Relaxed crystal structures

Rb3CrF6 (Fm-3m), relaxed in r2SCAN+U+rVV10:
{"group": "Fm-3m", "cell": {"a": 8.969}, "sites": [["Rb", "4a", 0, 0, 0], ["Rb", "8c", 0.25, 0.25, 0.25], ["Cr", "4b", 0.5, 0.5, 0.5], ["F", "24e", 0.2874, 0, 0]]}

ScCrF5 (C2/m), relaxed in PBEsol:
{"group": "C2/m", "cell": {"a": 7.33, "b": 7.836, "c": 4.018, "beta": 112.8}, "sites": [["Sc", "2a", 0, 0, 0], ["Cr", "2b", 0, 0.5, 0], ["F", "2c", 0, 0, 0.5], ["F", "4g", 0, 0.2546, 0], ["F", "4i", 0.2993, 0, 0.2062]]}

ScCrF5 (Pmma), relaxed in r2SCAN+U+rVV10:
{"group": "Pmma", "cell": {"a": 6.756, "b": 3.948, "c": 7.163}, "sites": [["Cr", "2a", 0, 0, 0], ["Sc", "2e", 0.25, 0, 0.5561], ["F", "2e", 0.25, 0, 0.8543], ["F", "4i", 0.0518, 0, 0.3395], ["F", "2b", 0, 0.5, 0], ["F", "2f", 0.25, 0.5, 0.5707]]}
